Relaxed structures: Fm-3m Au(111) on I4/mmm SrO2(001)

5 cells of Au(111) on 3 of SrO2(001), with [1-21] along [110]; the film is strained by +3.1% and −0.8% in the plane and −1.5% along its normal. The learned potential PET-MAD placed the film on the substrate, for up to three pairs of terminations. DFT then relaxed up to 6 Å on each side of the interface, with the rest of the substrate held and the rest of the film rigid, and the same atoms of each slab alone.

The interface (Au25O36Sr18), relaxed in r2SCAN+rVV10:
79
Lattice="3.5317 3.5317 0 -7.0633 3.5317 0 0 0 43.2" pbc="T T F"
O -3.535 3.525 6.534
O -0.004 3.525 6.534
O -3.536 7.056 6.534
Sr -1.77 1.759 7.333
Sr -5.301 5.291 7.333
Sr -1.77 5.291 7.333
O -3.535 3.525 8.042
O -0.003 3.525 8.042
O -3.535 7.057 8.042
O -1.775 1.771 9.886
O 1.756 1.771 9.886
O -1.775 5.303 9.886
Sr -3.536 3.532 10.637
Sr -0.005 3.532 10.637
Sr 3.527 3.532 10.637
O -1.766 1.766 11.377
O 1.766 1.766 11.377
O -1.766 5.298 11.377
O 0 0 13.2
O -3.532 3.532 13.2
O 0 3.532 13.2
Sr -1.766 1.766 13.949
Sr 1.766 1.766 13.949
Sr -1.766 5.298 13.949
O 0 0 14.698
O -3.532 3.532 14.698
O 0 3.532 14.698
O -1.766 1.766 16.52
O 1.766 1.766 16.52
O -1.766 5.298 16.52
Sr 0 0 17.269
Sr -3.532 3.532 17.269
Sr 0 3.532 17.269
O -1.766 1.766 18.018
O 1.766 1.766 18.018
O -1.766 5.298 18.018
O 0 0 19.84
O -3.532 3.532 19.84
O 0 3.532 19.84
Sr -1.763 1.767 20.587
Sr -5.295 5.298 20.587
Sr -1.764 5.299 20.587
O 0.002 0.001 21.328
O -3.528 3.532 21.328
O 0.006 3.535 21.327
O -1.753 1.78 23.155
O -5.299 5.292 23.154
O -1.771 5.299 23.154
Sr 0.006 0.006 23.88
Sr -3.526 3.539 23.878
Sr 0.008 3.541 23.877
O -1.77 1.762 24.662
O 1.784 1.789 24.661
O -1.745 5.313 24.662
Au -3.657 2.038 27.211
Au -0.821 2.762 27.222
Au 1.987 3.454 27.208
Au -5.8 4.131 27.21
Au -2.981 4.846 27.211
Au -0.342 1.132 29.558
Au -2.461 3.257 29.559
Au 0.366 3.961 29.56
Au -4.582 5.372 29.555
Au -1.754 6.08 29.556
Au -1.982 1.63 31.864
Au 0.843 2.336 31.864
Au -4.101 3.749 31.864
Au -1.276 4.455 31.864
Au -3.395 6.574 31.864
Au -3.62 2.108 34.195
Au -0.795 2.815 34.195
Au 2.031 3.521 34.195
Au -5.739 4.228 34.195
Au -2.914 4.934 34.195
Au -0.314 1.178 36.578
Au -2.434 3.297 36.578
Au 0.392 4.004 36.578
Au -4.553 5.416 36.578
Au -1.727 6.123 36.578

The strained slab of Fm-3m Au(111) alone (Au25), relaxed in r2SCAN+rVV10:
25
Lattice="3.5317 3.5317 0 -7.0633 3.5317 0 0 0 23.04" pbc="T T F"
Au -3.648 2.055 6.86
Au -0.823 2.761 6.861
Au 2.003 3.467 6.86
Au -5.767 4.174 6.86
Au -2.942 4.881 6.86
Au -0.331 1.145 9.211
Au -2.45 3.265 9.211
Au 0.376 3.971 9.211
Au -4.569 5.383 9.212
Au -1.744 6.09 9.212
Au -1.963 1.64 11.521
Au 0.862 2.346 11.521
Au -4.082 3.759 11.521
Au -1.257 4.465 11.521
Au -3.376 6.584 11.521
Au -3.601 2.119 13.852
Au -0.776 2.825 13.852
Au 2.05 3.531 13.852
Au -5.72 4.238 13.852
Au -2.895 4.944 13.852
Au -0.295 1.188 16.235
Au -2.414 3.308 16.235
Au 0.411 4.014 16.235
Au -4.533 5.426 16.235
Au -1.708 6.133 16.235
